Relaxed point defects in YBi3O6 (R-3)

Each is one defect in a periodic cell, named by the atoms that it adds and removes. Nearby atoms may have rearranged, and its site needn't be the most stable one. Unless it was free, the lattice is the bulk crystal's, which may come from another functional.

K in place of one Y atom (Bi18KO36Y5, charge +2), loosely relaxed in r2SCAN:
60
Lattice="5.1894 -8.9883 0 -5.1894 -8.9883 0 0 0 -11.1256" pbc="T T T"
O -1.074 -13.713 -10.514
O -0.709 -10.105 -10.439
O 2.096 -11.973 -10.331
O 3.17 -9.115 -10.139
Bi 0.916 -8.401 -9.778
O -4.235 -7.403 -9.848
Bi 1.431 -4.05 -9.76
Bi -2.476 -5.81 -9.686
O 0.492 -1.594 -9.679
Y -0.06 -11.997 -9.315
O 1.714 -6.194 -9.072
Bi -0.96 -15.463 -9.036
Bi 3.462 -10.883 -8.91
O -1.17 -7.357 -8.88
O -0.597 -4.432 -8.943
Bi -2.786 -9.547 -8.835
O -2.01 -11.551 -8.31
O 0.043 -13.87 -7.962
O 1.178 -10.652 -7.954
Y 0.084 -6.064 -7.499
O 3.346 -9.193 -7.083
O 3.775 -7.862 -6.962
O -3.1 -9.582 -6.701
O 0.76 -7.728 -6.071
Bi -2.306 -11.483 -6.012
Bi 1.42 -9.859 -5.956
Bi 1.074 -14.008 -5.924
O -1.459 -5.681 -5.861
O 1.226 -4.801 -5.934
O 1.789 -11.97 -5.183
O -0.514 -10.327 -5.089
K -5.17 -9.011 -5.067
Bi 2.479 -6.529 -5.055
Bi -0.499 -3.719 -5.091
Bi -1.754 -7.685 -5.039
O -0.708 -13.579 -4.829
O -3.731 -6.805 -4.393
O 1.237 -2.301 -4.382
O 2.539 -8.902 -4.332
Y 0.118 -11.958 -3.559
O -0.49 -4.22 -3.07
O -1.309 -7.41 -2.987
O 1.895 -6.414 -3.02
O -1.642 -11.709 -2.165
Bi -3.594 -6.717 -2.169
Bi 1.136 -2.49 -2.216
O 0.835 -13.566 -2.08
O 1.292 -10.685 -2.096
Bi 2.538 -8.766 -2.143
Y 0.031 -6.041 -1.836
O 4.202 -10.375 -1.617
O -0.619 -16.254 -1.497
Bi -1.499 -14.095 -1.483
Bi -1.109 -9.622 -1.393
Bi 2.693 -12.192 -1.299
O -3.317 -9.362 -1.302
O 1.342 -4.526 -0.752
O 0.723 -7.882 -0.693
O -1.893 -5.802 -0.587
Y -5.182 -8.975 -0.096

K in place of one Y atom (Bi18KO36Y5, charge -1, atomic moments summing to 0.9 μB), loosely relaxed in r2SCAN:
60
Lattice="5.1894 -8.9883 0 -5.1894 -8.9883 0 0 0 -11.1256" pbc="T T T"
Y 5.175 -8.993 -11.123
O -1.1 -13.601 -10.521
O 1.995 -12.135 -10.477
O -0.878 -10.212 -10.473
O 3.305 -8.85 -9.797
O -4.211 -7.44 -9.782
Bi 1.109 -8.267 -9.693
Bi -2.553 -5.795 -9.722
Bi 1.419 -3.906 -9.745
O 0.793 -1.616 -9.736
Y 0.009 -11.965 -9.365
O 1.673 -6.23 -9.075
O -0.627 -4.347 -9.077
Bi -0.92 -15.438 -8.956
Bi 3.477 -11.085 -8.922
Bi -2.563 -9.452 -8.874
O -1.19 -7.289 -8.889
O 0.405 -13.82 -8.189
O -1.798 -11.45 -8.113
O 1.398 -10.72 -8.13
Y 0.024 -5.938 -7.504
O -0.857 -15.786 -6.735
O 3.803 -11.045 -6.71
O -2.819 -9.322 -6.688
O 0.845 -7.52 -6.199
O 0.984 -4.376 -6.239
Bi 0.693 -14.4 -6.044
Bi -2.352 -11.409 -5.985
O -1.605 -5.687 -5.971
Bi 1.699 -10.124 -5.946
K -0.005 -0.024 -5.663
Bi -0.778 -3.598 -5.173
O -0.891 -13.339 -5.073
O -0.521 -10.401 -5.107
Bi -1.675 -7.736 -5.137
Bi 2.44 -6.547 -5.133
O 2.013 -11.989 -4.765
O -3.712 -7.184 -4.459
O 2.907 -8.591 -4.421
O 0.735 -2.143 -4.401
Y 0.093 -11.971 -3.636
O -1.376 -7.348 -2.966
O 1.762 -6.558 -2.97
O -0.478 -4.172 -3.006
Bi 0.865 -2.5 -2.252
O -1.671 -11.693 -2.167
Bi 2.563 -8.486 -2.219
Bi -3.486 -6.99 -2.24
O 0.599 -13.611 -2.112
O 1.092 -10.644 -2.038
Y -0.022 -6.013 -1.75
O -0.827 -16.326 -1.375
Bi -1.434 -14.024 -1.443
Bi 2.523 -12.185 -1.414
Bi -1.064 -9.721 -1.401
O -3.391 -9.115 -1.378
O 4.179 -10.552 -1.332
O 1.071 -4.358 -0.659
O 0.846 -7.789 -0.615
O -1.996 -5.927 -0.636

K in place of one Y atom (Bi18KO36Y5, charge +3, atomic moments summing to 0.9 μB), loosely relaxed in r2SCAN:
60
Lattice="5.1894 -8.9883 0 -5.1894 -8.9883 0 0 0 -11.1256" pbc="T T T"
O -1.031 -13.747 -10.505
O -0.695 -10.088 -10.431
O 2.104 -11.967 -10.319
O 3.16 -9.14 -10.063
O 0.873 -16.337 -9.854
Bi 0.976 -8.408 -9.806
Bi 1.425 -4.046 -9.781
Bi -2.486 -5.819 -9.702
O 0.452 -1.643 -9.697
Y -0.049 -11.957 -9.303
O 1.735 -6.189 -9.083
Bi -0.957 -15.385 -9.021
O -0.6 -4.452 -9.001
Bi 3.521 -10.974 -8.921
O -1.222 -7.359 -8.86
Bi -2.788 -9.543 -8.814
O -2.005 -11.519 -8.339
O 0.016 -13.802 -7.935
O 1.134 -10.575 -7.903
Y 0.073 -6.09 -7.53
O 3.455 -9.235 -7.011
O 3.887 -7.957 -6.972
O -3.129 -9.599 -6.688
O 0.819 -7.737 -6.16
Bi -2.309 -11.477 -6.004
Bi 1.065 -13.97 -5.914
Bi 1.347 -9.852 -5.932
O -1.427 -5.652 -5.861
O 1.24 -4.818 -5.946
O 1.752 -11.916 -5.169
Bi -1.782 -7.645 -5.055
Bi 2.494 -6.442 -5.083
Bi -0.485 -3.716 -5.093
O -0.543 -10.292 -5.026
K -5.131 -9.034 -4.899
O -0.716 -13.585 -4.795
O 2.526 -9.005 -4.382
O -3.714 -6.771 -4.429
O 1.282 -2.349 -4.372
Y 0.105 -11.951 -3.516
O 1.876 -6.409 -3.083
O -0.479 -4.208 -3.072
O -1.354 -7.349 -3.01
Bi 2.511 -8.777 -2.186
Bi -3.553 -6.717 -2.157
Bi 1.152 -2.529 -2.191
O 0.802 -13.599 -2.072
O -1.667 -11.66 -2.144
O 1.297 -10.702 -2.057
Y 0.042 -6.044 -1.848
O -0.671 -16.264 -1.456
Bi -1.446 -14.162 -1.478
O 4.14 -10.381 -1.549
Bi -1.161 -9.622 -1.363
Bi 2.714 -12.16 -1.286
O -3.34 -9.37 -1.238
O 1.319 -4.51 -0.766
O 0.85 -7.877 -0.738
O -1.902 -5.904 -0.608
Y 5.164 -8.971 -0.071

Ni in place of one Bi atom (Bi17NiO36Y6, charge +1), loosely relaxed in r2SCAN:
60
Lattice="5.1894 -8.9883 0 -5.1894 -8.9883 0 0 0 -11.1256" pbc="T T T"
O -0.116 -10.252 -10.511
O 1.808 -12.814 -10.383
O 3.074 -9.221 -10.211
O -3.811 -7.472 -10.104
O -1.464 -13.693 -9.923
Bi 1.081 -8.653 -9.672
Bi -2.632 -5.747 -9.646
O 0.519 -1.278 -9.623
Bi 1.624 -4.13 -9.479
Y 0.003 -12.059 -9.208
Bi 3.654 -11.023 -8.964
Bi -2.715 -9.313 -8.966
O -0.751 -4.646 -8.931
O -1.504 -7.295 -8.609
Ni -1.175 -14.783 -8.417
O 0.587 -14.14 -8.307
O 2.108 -5.957 -8.338
O 1.438 -10.63 -8.229
O -1.833 -11.361 -8.124
Y -0.004 -6.098 -7.334
O -0.778 -15.831 -6.862
O 3.844 -10.28 -6.935
O -3.345 -9.302 -6.907
Bi -2.649 -11.274 -6.054
Bi 1.77 -10.079 -6.051
Bi 0.748 -14.457 -6.006
O 0.438 -7.827 -6.034
Y 5.09 -8.826 -5.755
O -1.694 -5.714 -5.826
O 0.994 -4.705 -5.771
O -1.074 -13.45 -5.054
O 1.807 -12.109 -5.085
O -0.915 -10.366 -5.078
Bi -1.365 -8.105 -4.982
Bi 2.541 -6.013 -5.028
Bi -1.118 -3.864 -4.971
O 0.651 -16.11 -4.477
O 3.227 -9.061 -4.513
O -4.131 -10.273 -4.441
Y -0.01 -11.968 -3.7
O -0.512 -7.774 -3.054
O -1.112 -4.552 -2.959
O 2.059 -5.712 -2.906
Bi 2.715 -8.866 -2.467
Bi -3.854 -6.899 -2.45
O 0.901 -13.599 -2.352
O 1.05 -10.428 -2.418
Bi 1.041 -1.992 -2.449
O -1.737 -11.851 -2.244
O 4.19 -10.226 -1.702
Y 0.092 -6.039 -1.745
O -0.591 -16.192 -1.628
O -3.57 -9.173 -1.544
Bi 2.601 -12.674 -1.364
Bi -0.693 -9.487 -1.435
Bi -1.772 -13.894 -1.344
O 0.642 -7.912 -0.573
O -1.883 -5.661 -0.56
O 1.389 -4.718 -0.417
Y -0.105 -17.745 -0.032

Ni in place of one Bi atom (Bi17NiO36Y6, charge +3, atomic moments summing to 1.9 μB), loosely relaxed in r2SCAN:
60
Lattice="5.1894 -8.9883 0 -5.1894 -8.9883 0 0 0 -11.1256" pbc="T T T"
Y -0.09 -17.77 -11.116
O 1.656 -12.733 -10.426
O -0.486 -10.179 -10.399
O 0.279 -15.79 -10.073
O -1.377 -13.675 -10.149
O 3.25 -8.154 -9.876
Bi 1.626 -4.071 -9.85
Bi 0.859 -8.526 -9.685
Ni 3.641 -6.44 -9.652
Bi -3.095 -5.691 -9.674
O 0.516 -1.237 -9.438
Y -0.014 -12.014 -9.133
O 1.829 -6.111 -9.128
Bi 3.861 -11.189 -8.751
Bi -2.632 -9.532 -8.699
O -0.731 -7.767 -8.509
O -0.421 -4.155 -8.546
O 1.23 -10.321 -8.181
O -1.989 -11.519 -8.087
O 0.983 -13.636 -7.968
Y 0.159 -6.017 -7.422
O 3.919 -10.547 -6.741
O -3.229 -9.43 -6.683
O -0.786 -15.961 -6.354
Bi 1.587 -9.94 -6.088
O 1.233 -7.631 -6.135
O 1.636 -4.884 -6.136
Bi 0.876 -14.395 -5.976
Bi -2.457 -11.654 -5.916
O -1.442 -5.876 -5.806
Y 0.021 -0.063 -5.587
O -0.565 -10.596 -5.409
Bi 2.741 -6.411 -5.214
O -0.988 -13.528 -5.124
Bi -1.587 -7.958 -5.086
Bi -1.084 -3.704 -5.064
O 1.959 -12.339 -4.965
O -3.682 -7.697 -4.479
O 3.292 -8.518 -4.42
O 0.5 -1.807 -4.312
Y 0.069 -11.95 -3.694
O 2.131 -6.134 -3.194
O -1.194 -7.594 -3.004
O -0.751 -4.08 -2.944
O -1.866 -11.987 -2.532
O 0.674 -13.585 -2.266
O 0.934 -10.435 -2.34
Bi 2.754 -8.65 -2.348
Bi -3.648 -7.09 -2.329
Bi 0.762 -2.282 -2.287
O -0.658 -16.386 -1.78
Y -0.111 -6 -1.844
Bi -1.672 -13.98 -1.636
O 4.087 -10.211 -1.456
Bi 2.399 -12.603 -1.368
Bi -0.87 -9.564 -1.406
O -3.506 -9.066 -1.306
O 1.34 -4.69 -0.763
O -2.066 -5.606 -0.743
O 0.318 -7.869 -0.595

Ni in place of one Bi atom (Bi17NiO36Y6, charge -3), loosely relaxed in r2SCAN:
60
Lattice="5.1894 -8.9883 0 -5.1894 -8.9883 0 0 0 -11.1256" pbc="T T T"
Y 4.935 -8.922 -11.104
O -1.416 -13.135 -10.534
O 1.738 -12.573 -10.459
O -0.197 -10.159 -10.493
O 2.931 -9.061 -10.304
O -4.169 -7.349 -10.254
Bi 0.998 -8.465 -9.686
Bi 1.746 -4.064 -9.681
O 0.313 -1.549 -9.713
Bi -2.688 -5.524 -9.574
Y -0.032 -11.962 -9.183
O 1.58 -6.012 -8.889
Bi 3.609 -11.118 -8.833
Bi -2.928 -9.015 -8.668
Ni 0.414 -16.332 -8.497
O -0.941 -4.289 -8.537
O -1.446 -7.402 -8.345
O 1.115 -10.361 -8.06
O 1.009 -13.552 -7.985
O -1.939 -11.979 -8.013
Y -0.052 -5.993 -7.402
O -0.258 -16.124 -6.797
O 3.917 -10.41 -6.812
O -3.18 -9.564 -6.596
Bi 0.897 -14.397 -6.033
Bi -2.415 -11.665 -5.994
Bi 1.57 -10.001 -5.994
O 0.728 -7.598 -5.927
O 1.112 -4.686 -5.901
O -1.632 -5.803 -5.664
Y 0.019 -0.042 -5.6
O -0.592 -10.481 -5.303
O -0.922 -13.419 -5.209
Bi 2.442 -6.339 -5.2
Bi -1.567 -7.929 -5.064
Bi -0.976 -3.674 -5.092
O 1.921 -12.082 -4.987
O 3.315 -8.631 -4.459
O -3.817 -7.666 -4.334
O 0.525 -1.838 -4.343
Y 0.052 -11.984 -3.717
O 1.868 -6.281 -3.152
O -1.192 -7.595 -2.978
O -0.752 -4.166 -3.031
O -1.796 -11.913 -2.426
O 0.886 -10.352 -2.439
Bi 2.738 -8.627 -2.416
O 0.764 -13.56 -2.262
Bi 0.803 -2.231 -2.293
Bi -3.721 -7.169 -2.244
Y -0.008 -5.982 -1.887
O -0.668 -16.415 -1.744
O 4.087 -10.282 -1.695
O -3.647 -9.25 -1.527
Bi -1.7 -13.854 -1.449
Bi 2.483 -12.561 -1.38
Bi -0.787 -9.523 -1.372
O -1.835 -5.43 -0.674
O 1.391 -4.698 -0.707
O 0.432 -7.827 -0.647

Ni in place of one Bi atom (Bi17NiO36Y6, charge -2, atomic moments summing to 1 μB), loosely relaxed in r2SCAN:
60
Lattice="5.1894 -8.9883 0 -5.1894 -8.9883 0 0 0 -11.1256" pbc="T T T"
O -1.39 -13.186 -10.504
O 1.815 -12.462 -10.473
O -0.295 -10.123 -10.444
O 2.964 -9.112 -10.205
O -4.222 -7.53 -10.024
Bi 1.01 -8.43 -9.691
Bi 1.737 -4.106 -9.717
Bi -2.62 -5.459 -9.625
O 0.359 -1.507 -9.636
Y -0.012 -11.961 -9.191
O 1.579 -6.072 -8.936
Bi 3.578 -11.048 -8.823
Bi -2.878 -9.142 -8.727
O -0.953 -4.374 -8.654
Ni 0.262 -16.392 -8.391
O -1.486 -7.417 -8.439
O -1.919 -11.788 -8.058
O 1.161 -10.361 -8.064
O 1.065 -13.531 -7.995
Y -0.077 -6.055 -7.44
O 3.877 -10.367 -6.79
O -0.318 -16.116 -6.745
O -3.188 -9.502 -6.62
Bi 0.95 -14.268 -6.013
Bi -2.405 -11.618 -6.009
Bi 1.582 -10.023 -5.993
O 0.745 -7.624 -5.961
O 1.046 -4.702 -5.926
O -1.646 -5.807 -5.698
Y -5.162 -9.02 -5.569
O -0.626 -10.448 -5.268
O -0.944 -13.354 -5.246
Bi 2.444 -6.361 -5.215
O 1.819 -12.194 -5.101
Bi -1.579 -7.938 -5.053
Bi -0.885 -3.704 -5.119
O 3.312 -8.596 -4.45
O 0.559 -1.852 -4.353
O -3.8 -7.696 -4.298
Y 0.031 -11.979 -3.705
O 1.872 -6.32 -3.155
O -1.216 -7.577 -2.955
O -0.671 -4.175 -3.047
O -1.779 -11.898 -2.372
O 0.934 -10.402 -2.405
Bi 2.728 -8.602 -2.413
Bi 0.83 -2.272 -2.306
O 0.736 -13.559 -2.239
Bi -3.68 -7.183 -2.237
Y 0.017 -5.995 -1.877
O -0.655 -16.424 -1.698
O 4.096 -10.327 -1.691
O -3.608 -9.255 -1.486
Bi -1.642 -13.864 -1.429
Bi 2.488 -12.515 -1.413
Bi -0.774 -9.563 -1.368
O 0.508 -7.857 -0.658
O -1.799 -5.391 -0.669
O 1.4 -4.683 -0.692
Y 4.936 -8.978 -0.024

Ni in place of one Bi atom (Bi17NiO36Y6, atomic moments summing to 2.9 μB), loosely relaxed in r2SCAN:
60
Lattice="5.1894 -8.9883 0 -5.1894 -8.9883 0 0 0 -11.1256" pbc="T T T"
Y -0.031 -17.801 -11.021
O -1.35 -13.22 -10.539
O 1.821 -12.554 -10.487
O -0.423 -10.148 -10.511
O -3.762 -7.673 -9.827
Bi 0.792 -8.487 -9.75
Bi -2.58 -5.522 -9.66
Bi 1.841 -4.148 -9.672
O 3.441 -8.543 -9.565
O 0.595 -1.544 -9.586
Y 0.03 -11.991 -9.236
Bi 3.867 -11.157 -8.805
Bi -2.683 -9.21 -8.811
O -0.937 -7.544 -8.772
O 1.927 -6.2 -8.702
O -0.756 -4.344 -8.712
Ni 3.488 -7.234 -8.386
O -1.885 -12.031 -8.05
O 0.956 -10.236 -8.107
O 1.171 -13.496 -8.043
Y -0.004 -6.021 -7.371
O -0.929 -16.191 -6.837
O -3.287 -8.921 -6.795
O -0.968 -1.681 -6.79
Bi 1.049 -14.195 -6.079
Bi 1.38 -9.948 -6.061
Bi -2.41 -11.816 -6.032
O 0.803 -7.659 -5.991
O -1.799 -5.917 -5.991
O 1.041 -4.594 -5.922
Y 5.171 -8.998 -5.621
O -0.613 -10.448 -5.364
O -1.068 -13.321 -5.263
O 1.725 -12.324 -5.197
Bi -1.761 -7.956 -5.125
Bi 2.488 -6.462 -5.081
Bi -0.827 -3.557 -5.086
O 3.354 -8.493 -4.357
O -3.866 -7.668 -4.359
O 0.384 -1.796 -4.285
Y 0.003 -11.978 -3.71
O -1.394 -7.469 -2.974
O 1.853 -6.427 -3.026
O -0.629 -4.102 -2.981
O 0.91 -10.392 -2.458
O -1.836 -11.885 -2.438
O 0.706 -13.531 -2.27
Bi 2.757 -8.584 -2.284
Bi -3.64 -7.112 -2.285
Bi 0.778 -2.244 -2.205
Y -0.035 -5.983 -1.869
O -0.703 -16.371 -1.492
Bi -1.673 -13.875 -1.474
Bi -0.862 -9.555 -1.489
O -3.594 -9.179 -1.498
Bi 2.464 -12.515 -1.423
O 4.117 -10.301 -1.346
O 0.381 -7.873 -0.726
O -1.921 -5.462 -0.7
O 1.383 -4.718 -0.632

Ni in place of one Bi atom (Bi17NiO36Y6, charge +2, atomic moments summing to 1 μB), loosely relaxed in r2SCAN:
60
Lattice="5.1894 -8.9883 0 -5.1894 -8.9883 0 0 0 -11.1256" pbc="T T T"
O 1.853 -12.563 -10.427
O -0.706 -9.967 -10.279
O 3.31 -9.189 -10.131
O -3.358 -7.852 -10.047
O -1.532 -13.676 -9.892
O -4.027 -10.515 -9.857
Bi 1.043 -8.45 -9.66
Bi -2.59 -5.61 -9.727
Bi 1.443 -4.104 -9.547
Y -0.021 -11.996 -9.325
Bi 3.475 -10.959 -8.969
O -0.642 -4.872 -9.002
Bi -2.448 -9.385 -8.924
O 1.979 -6.178 -8.551
Ni -1.331 -14.725 -8.403
O 1.446 -10.6 -8.343
O -0.956 -7.948 -8.346
O 0.302 -13.864 -8.157
O -1.699 -11.187 -8.056
Y 0.037 -6.18 -7.298
O 3.745 -10.18 -6.953
O -3.366 -9.342 -6.972
O -0.926 -15.75 -6.941
Bi 0.674 -14.37 -6.018
Bi -2.62 -11.299 -6.012
Bi 1.75 -10.028 -6.002
O -1.696 -5.707 -5.914
O 1.061 -4.715 -5.837
Y 5.088 -8.866 -5.749
O 0.627 -7.643 -5.648
O -1.08 -13.377 -5.089
O 1.796 -12.066 -5.095
Bi -1.129 -3.843 -5.074
O -0.952 -10.307 -4.978
Bi -1.358 -8.05 -4.99
Bi 2.505 -6.062 -4.996
O 0.508 -16.124 -4.491
O -4.182 -10.371 -4.52
O 3.203 -9.167 -4.463
Y -0.035 -11.947 -3.663
O -1.078 -4.469 -3.062
O -0.823 -7.721 -2.964
O 2.029 -5.792 -2.871
Bi -3.879 -6.887 -2.507
Bi 1.068 -2.081 -2.503
O 0.828 -13.596 -2.358
Bi 2.759 -8.923 -2.382
O 1.045 -10.428 -2.309
O -1.777 -11.927 -2.234
Y 0.005 -5.995 -1.789
O 4.258 -10.289 -1.659
O -3.475 -9.21 -1.727
O -0.5 -16.262 -1.472
Bi 2.565 -12.59 -1.471
Bi -0.837 -9.434 -1.438
Bi -1.82 -13.937 -1.336
O -1.935 -5.566 -0.654
O 0.517 -7.869 -0.572
O 1.311 -4.646 -0.471
Y -5.062 -8.915 -0.031

Ni in place of one Bi atom (Bi17NiO36Y6, charge -1), loosely relaxed in r2SCAN:
60
Lattice="5.1894 -8.9883 0 -5.1894 -8.9883 0 0 0 -11.1256" pbc="T T T"
O -4.038 -10.928 -10.887
O -1.5 -13.206 -10.563
O 1.867 -12.58 -10.4
O -0.375 -10.227 -10.281
O -3.936 -7.157 -10.311
Bi 1.627 -3.941 -9.892
Bi -2.532 -5.562 -9.807
Bi 0.779 -8.209 -9.648
Y -0.034 -12.175 -9.227
O 1.09 -6.113 -9.159
O -5.084 -8.991 -8.896
Bi 3.477 -11.014 -8.665
Bi -2.723 -9.395 -8.687
Ni 0.393 -16.149 -8.639
O -0.974 -7.871 -8.489
O 0.776 -14.287 -8.413
O -0.97 -3.924 -8.287
O -1.923 -11.603 -8.055
O 1.449 -11.158 -7.838
Y -0.216 -5.829 -7.385
O -0.263 -16.138 -6.905
O 3.82 -10.443 -6.644
O -3.181 -9.419 -6.609
O -2.102 -6.137 -6.236
Bi 0.916 -14.529 -6.124
O 1.114 -4.623 -5.992
Bi -2.457 -11.65 -5.948
Bi 1.617 -10.013 -5.92
O 0.485 -7.356 -5.786
Y 5.181 -8.976 -5.596
O -0.589 -10.47 -5.289
Bi -1.546 -8.003 -5.16
Bi 2.378 -6.226 -5.162
O -1.153 -13.363 -5.112
Bi -0.955 -3.418 -4.996
O 2.014 -11.706 -4.652
O -4.12 -7.285 -4.491
O 3.286 -8.708 -4.366
O 0.43 -1.883 -4.424
Y -0.035 -11.942 -3.679
O -1.455 -7.36 -3.057
O 1.819 -6.101 -3.132
O -0.89 -4.088 -2.96
Bi -3.691 -6.983 -2.403
O 0.676 -13.517 -2.271
O -1.914 -11.81 -2.34
Bi 2.753 -8.643 -2.318
O 0.761 -10.452 -2.157
Bi 0.951 -2.284 -2.074
Y -0.112 -5.961 -1.94
O -3.667 -9.13 -1.83
O -0.808 -16.383 -1.507
Bi -1.713 -13.92 -1.512
Bi 2.442 -12.41 -1.46
O 3.951 -10.206 -1.352
Bi -0.941 -9.657 -1.159
O -1.98 -5.406 -0.797
O 1.309 -4.635 -0.778
O 0.143 -7.756 -0.502
Y -5.068 -8.926 -0.036

Cr in place of one Y atom (Bi18CrO36Y5, charge +3), loosely relaxed in r2SCAN:
60
Lattice="5.1894 -8.9883 0 -5.1894 -8.9883 0 0 0 -11.1256" pbc="T T T"
O 3.779 -9.009 -10.444
O -4.239 -7.797 -10.407
O 0.729 -1.395 -10.381
O -0.499 -10.019 -10.35
O -1.424 -13.354 -10.227
O 2.127 -12.451 -10.245
Bi 0.872 -8.477 -9.714
Bi -2.394 -5.429 -9.717
Bi 1.659 -4.033 -9.619
Y 0.067 -11.944 -9.259
Bi 3.605 -10.895 -9.01
Bi -0.996 -15.402 -8.879
Bi -2.443 -9.34 -8.775
O -0.668 -4.541 -8.827
O 1.599 -10.406 -8.46
O -0.827 -7.815 -8.471
O 2.044 -5.872 -8.483
O 0.371 -13.885 -8.167
O -1.614 -11.153 -8.02
Y 0.078 -6.047 -7.246
O 3.85 -10.345 -6.886
O -0.594 -16.068 -6.819
O -3.289 -9.383 -6.762
Bi 0.723 -14.488 -5.959
Bi -2.563 -11.36 -5.919
Bi 1.843 -10.016 -5.922
O -1.67 -5.676 -5.876
O 1.08 -4.685 -5.757
O 0.653 -7.614 -5.692
Y 5.173 -8.97 -5.592
O -1.032 -13.449 -5.093
Bi -1.101 -3.768 -5.081
O 1.85 -12.01 -4.958
Bi -1.349 -8.062 -5.027
Bi 2.491 -6.112 -4.982
O -0.906 -10.333 -4.916
O 0.714 -16.211 -4.377
O -4.193 -10.58 -4.35
O 3.226 -9.149 -4.401
Y -0.043 -12.003 -3.64
O -0.966 -7.706 -2.982
O -0.959 -4.266 -2.993
O 1.974 -5.903 -2.926
O 0.76 -13.738 -2.356
O -1.853 -12.004 -2.258
Bi 2.813 -8.907 -2.278
Bi -3.939 -6.952 -2.346
Bi 0.926 -2.291 -2.349
O 0.906 -10.473 -2.23
Y 0.006 -6.022 -1.845
O 4.05 -10.536 -1.646
O -0.618 -16.639 -1.495
Bi 2.593 -12.526 -1.526
Bi -0.856 -9.485 -1.457
O -3.886 -9.308 -1.469
Bi -1.785 -13.971 -1.372
O 0.356 -7.865 -0.612
O -1.79 -5.417 -0.616
O 1.355 -4.787 -0.449
Cr -5.008 -9.018 -0.043

Cr in place of one Y atom (Bi18CrO36Y5, charge +1, atomic moments summing to 1.8 μB), loosely relaxed in r2SCAN:
60
Lattice="5.1894 -8.9883 0 -5.1894 -8.9883 0 0 0 -11.1256" pbc="T T T"
O -0.453 -10.121 -10.456
O -1.38 -13.365 -10.439
O 1.847 -12.523 -10.449
O 3.665 -8.812 -9.963
O -4.276 -7.754 -9.957
O 0.604 -1.451 -9.83
Bi 0.8 -8.365 -9.716
Bi -2.427 -5.517 -9.725
Bi 1.653 -4.113 -9.708
Y -0.002 -11.988 -9.254
Bi -0.842 -15.694 -8.932
Bi 3.679 -10.856 -8.938
Bi -2.831 -9.417 -8.926
O -0.958 -7.418 -8.869
O -0.756 -4.407 -8.867
O 1.804 -6.11 -8.82
O 0.532 -13.901 -8.157
O -1.96 -11.559 -8.17
O 1.307 -10.535 -8.137
Y 0.016 -5.982 -7.368
O -0.54 -16.169 -6.836
O 3.906 -10.39 -6.835
O -3.362 -9.455 -6.835
Bi 0.804 -14.345 -6.051
Bi -2.442 -11.516 -6.067
Bi 1.599 -10.128 -6.055
O -1.692 -5.797 -5.874
O 1.022 -4.579 -5.894
O 0.662 -7.545 -5.84
Y 0 -0.002 -5.562
O 1.694 -12.183 -5.252
O -0.663 -10.437 -5.285
O -1.021 -13.404 -5.228
Bi -1.597 -7.85 -5.07
Bi 2.442 -6.464 -5.059
Bi -0.803 -3.638 -5.071
O 3.361 -8.527 -4.292
O -3.907 -7.589 -4.288
O 0.542 -1.81 -4.288
Y -0.013 -11.999 -3.756
O -1.305 -7.446 -2.99
O 1.962 -6.42 -2.956
O -0.537 -4.08 -2.966
O 0.76 -13.574 -2.258
O -1.798 -11.868 -2.3
O 0.96 -10.559 -2.261
Bi 2.829 -8.564 -2.2
Bi -3.679 -7.126 -2.186
Bi 0.844 -2.283 -2.192
Y 0.003 -5.992 -1.872
Bi -1.65 -13.868 -1.417
Bi 2.432 -12.465 -1.399
Bi -0.798 -9.615 -1.411
O -0.604 -16.53 -1.296
O 4.276 -10.227 -1.171
O -3.666 -9.172 -1.167
O 0.458 -7.859 -0.672
O -1.842 -5.456 -0.673
O 1.384 -4.62 -0.685
Cr -0.001 -0.002 0

Cr in place of one Y atom (Bi18CrO36Y5, charge -1, atomic moments summing to 3.3 μB), loosely relaxed in r2SCAN:
60
Lattice="5.1894 -8.9883 0 -5.1894 -8.9883 0 0 0 -11.1256" pbc="T T T"
Cr -5.183 -8.997 -11.121
O -1.412 -13.267 -10.456
O 1.789 -12.565 -10.479
O -0.426 -10.125 -10.446
O 3.646 -8.763 -9.815
O -4.193 -7.779 -9.829
O 0.586 -1.482 -9.82
Bi 0.801 -8.377 -9.698
Bi -2.484 -5.494 -9.71
Bi 1.698 -4.099 -9.688
Y -0.003 -11.991 -9.223
Bi -0.832 -15.767 -8.946
Bi 3.698 -10.833 -8.92
Bi -2.846 -9.383 -8.926
O -0.959 -7.461 -8.796
O 1.795 -6.096 -8.777
O -0.844 -4.397 -8.793
O 0.681 -13.837 -8.123
O -1.973 -11.715 -8.113
O 1.231 -10.479 -8.097
Y 0.009 -5.952 -7.372
O -0.516 -16.197 -6.87
O 3.935 -10.383 -6.849
O -3.386 -9.519 -6.843
Bi 0.883 -14.339 -6.044
Bi -2.493 -11.588 -6.039
Bi 1.538 -10.096 -6.02
O 1.019 -4.467 -5.976
O 0.626 -7.543 -5.833
O -1.696 -5.768 -5.845
Y -5.185 -8.986 -5.565
O 1.666 -12.22 -5.299
O -0.615 -10.429 -5.294
O -1.043 -13.464 -5.184
Bi -1.54 -7.884 -5.1
Bi 2.493 -6.402 -5.081
Bi -0.889 -3.614 -5.074
O 3.402 -8.417 -4.289
O -3.911 -7.619 -4.269
O 0.514 -1.785 -4.264
Y -0.022 -12.019 -3.743
O -1.208 -7.509 -3.032
O 1.976 -6.247 -3.014
O -0.669 -4.138 -2.995
O 0.855 -13.593 -2.361
O -1.815 -11.905 -2.354
O 0.944 -10.523 -2.315
Bi 2.853 -8.617 -2.197
Bi -3.69 -7.152 -2.195
Bi 0.844 -2.224 -2.183
Y 0.007 -5.991 -1.908
Bi -1.705 -13.899 -1.428
Bi 2.487 -12.489 -1.431
Bi -0.808 -9.592 -1.416
O -0.569 -16.513 -1.302
O 4.204 -10.205 -1.276
O -3.636 -9.229 -1.291
O 0.421 -7.853 -0.668
O -1.795 -5.426 -0.66
O 1.407 -4.716 -0.66
